Relaxed structures: In0.75Ga0.25As/In0.4375Al0.0625Ga0.5As0.875Sb0.125 on InP(001)

Each layer is strained to the substrate's lattice, and an alloy is one quasirandom cell.

A superlattice of the two layers (Al2As45Ga15In31Sb3), relaxed in r2SCAN:
96
Lattice="8.3226 0 0 0 8.3226 0 0 0 35.9458" pbc="T T T"
Ga 4.137 4.202 0.741
In 4.134 8.303 0.748
In 0.025 4.277 0.827
In 0.038 8.206 0.836
As 6.112 4.213 2.208
As 2.214 4.203 2.272
As 6.212 8.281 2.303
As 2.122 8.286 2.38
In 2.144 2.109 3.838
In 6.179 2.107 3.775
In 2.176 6.217 3.946
In 6.156 6.222 3.877
As 8.305 2.096 5.271
As 8.299 6.233 5.343
As 4.18 2.085 5.485
As 4.2 6.242 5.602
Ga 4.182 0.041 6.9
In 8.29 0.03 6.861
Ga 4.185 4.126 6.894
In 8.291 4.136 6.863
As 2.174 0.006 8.29
As 2.168 4.153 8.264
As 6.136 0.102 8.387
As 6.148 4.064 8.362
In 2.121 2.096 9.843
Ga 6.181 2.102 9.832
In 2.138 6.224 9.836
In 6.19 6.228 9.835
As 8.211 2.084 11.215
As -0.001 6.241 11.322
As 4.256 2.17 11.361
As 4.168 6.141 11.466
In 8.285 0.035 12.837
In 8.293 4.128 12.846
In 4.19 0.024 12.857
Ga 4.189 4.127 12.854
As 2.185 4.117 14.27
As 6.133 4.131 14.344
As 2.078 0.028 14.355
As 6.235 0.018 14.441
In 2.126 6.215 15.836
In 2.139 2.092 15.924
In 6.193 6.211 15.918
In 6.174 2.1 16
As 0.027 2.091 17.433
As 0.024 6.212 17.364
As 4.131 6.255 17.519
As 4.119 2.067 17.638
Ga 4.123 4.213 18.894
In 0.034 8.288 18.938
In 0.051 4.178 18.969
Al 4.139 8.27 18.953
As 6.116 4.188 20.279
As 6.142 8.28 20.35
As 2.225 4.255 20.438
As 2.194 8.192 20.455
In 6.092 2.111 21.816
In 2.231 2.07 21.885
Ga 2.156 6.211 21.936
In 6.203 6.192 21.928
As 0.111 6.111 23.326
Sb 8.299 2.187 23.429
As 4.084 6.224 23.47
As 4.193 2.092 23.59
Ga 4.21 8.284 24.839
Ga 4.147 4.199 24.911
In 8.261 8.189 24.877
Ga 0.046 4.275 24.965
As 6.233 4.284 26.259
As 6.122 8.207 26.342
Sb 2.184 0.005 26.441
As 2.117 4.187 26.367
In 6.193 2.107 27.759
Ga 2.133 2.204 27.846
Ga 2.135 6.145 27.845
Ga 6.175 6.22 27.763
As 8.301 6.234 29.052
As 0.089 2.098 29.167
As 4.173 6.211 29.239
As 4.073 2.121 29.356
Al 4.131 8.277 30.628
In 0.012 4.206 30.677
Ga 4.154 4.22 30.681
In 0.048 8.287 30.672
As 6.122 8.302 32.039
As 6.139 4.184 32.075
As 2.187 4.293 32.144
As 2.221 8.188 32.166
In 2.213 2.095 33.558
In 6.091 2.081 33.58
Ga 2.146 6.222 33.668
In 6.203 6.244 33.661
As 0.109 6.246 35.055
Sb 8.321 2.075 35.154
As 4.074 6.16 35.193
As 4.143 2.182 35.294
